Relaxed structures: P63/mcm Ta5N6(0001) on P63/mmc Ru(0001)

1 cell of Ta5N6(0001) on 4 of Ru(0001), with [2-1-10] along [11-20]; the film is strained by +4.3% and +4.3% in the plane and −3.1% along its normal. The learned potential PET-MAD placed the film on the substrate, for up to three pairs of terminations. DFT then relaxed up to 6 Å on each side of the interface, with the rest of the substrate held and the rest of the film rigid, and the same atoms of each slab alone.

The interface (18 N, 24 Ru and 15 Ta atoms), relaxed in r2SCAN+rVV10:
57
Lattice="5.3983 0 0 -2.6992 4.6751 0 0 0 40.96" pbc="T T F"
Ru 0.001 1.557 6.818
Ru 2.7 1.557 6.818
Ru -1.349 3.895 6.818
Ru 1.35 3.895 6.818
Ru 1.35 0.779 8.87
Ru 4.049 0.779 8.87
Ru 0 3.117 8.87
Ru 2.699 3.117 8.87
Ru -0.001 1.557 11.022
Ru 2.699 1.557 11.022
Ru -1.35 3.895 11.022
Ru 1.349 3.895 11.022
Ru 1.347 0.785 13.15
Ru 2.689 3.113 13.149
Ru 4.037 0.786 13.155
Ru -0.01 3.12 13.151
Ru -1.362 3.896 15.246
Ru 0.007 1.557 15.268
Ru 2.699 1.556 15.307
Ru 1.348 3.896 15.267
Ru 0.002 3.116 17.33
Ru 2.695 3.15 17.347
Ru 1.312 0.75 17.351
Ru 4.093 0.757 17.353
Ta 2.612 1.607 19.609
N 1.786 0.123 20.689
N 4.308 1.619 20.687
N 1.745 3.054 20.69
Ta 0.725 1.565 21.914
Ta -1.869 3.246 21.915
Ta 0.884 4.652 21.911
N 1.762 0.037 23.248
N 4.392 1.639 23.249
N 1.69 3.117 23.249
Ta 2.615 1.596 24.305
Ta -0.081 3.157 24.465
N 3.45 0.043 25.657
N 0.851 1.647 25.659
N 3.546 3.098 25.656
Ta 1.652 0.031 26.967
Ta 4.454 1.547 26.964
Ta 1.742 3.214 26.966
N 3.454 0.038 28.273
N 0.852 1.653 28.271
N 3.546 3.1 28.271
Ta 2.616 1.594 29.485
Ta -0.085 3.155 29.534
N 1.767 0.077 30.717
N 4.354 1.623 30.717
N 1.723 3.087 30.717
Ta 0.704 1.579 32.008
Ta -1.842 3.259 32.007
Ta 0.885 4.624 32.006
N 1.765 0.093 33.31
N 4.343 1.609 33.311
N 1.745 3.086 33.315
Ta 2.618 1.595 34.141

The strained slab of P63/mcm Ta5N6(0001) alone (18 N and 15 Ta atoms), relaxed in r2SCAN+rVV10:
33
Lattice="5.3983 0 0 -2.6992 4.6751 0 0 0 28" pbc="T T F"
Ta 2.622 1.6 6.812
N 1.77 0.085 7.654
N 4.36 1.623 7.656
N 1.732 3.092 7.657
Ta 0.709 1.57 8.95
Ta -1.848 3.266 8.955
Ta 0.9 4.635 8.952
N 1.786 0.055 10.255
N 4.363 1.642 10.26
N 1.702 3.086 10.263
Ta 2.614 1.584 11.394
Ta -0.089 3.147 11.532
N 3.451 0.039 12.692
N 0.853 1.644 12.694
N 3.548 3.094 12.691
Ta 1.653 0.027 14.001
Ta 4.455 1.544 13.999
Ta 1.744 3.21 14.001
N 3.455 0.035 15.308
N 0.853 1.65 15.306
N 3.548 3.096 15.306
Ta 2.617 1.59 16.519
Ta -0.084 3.151 16.569
N 1.769 0.073 17.752
N 4.355 1.619 17.752
N 1.725 3.084 17.751
Ta 0.705 1.576 19.043
Ta -1.841 3.256 19.041
Ta 0.887 4.62 19.041
N 1.766 0.09 20.345
N 4.345 1.606 20.346
N 1.747 3.082 20.35
Ta 2.619 1.592 21.176
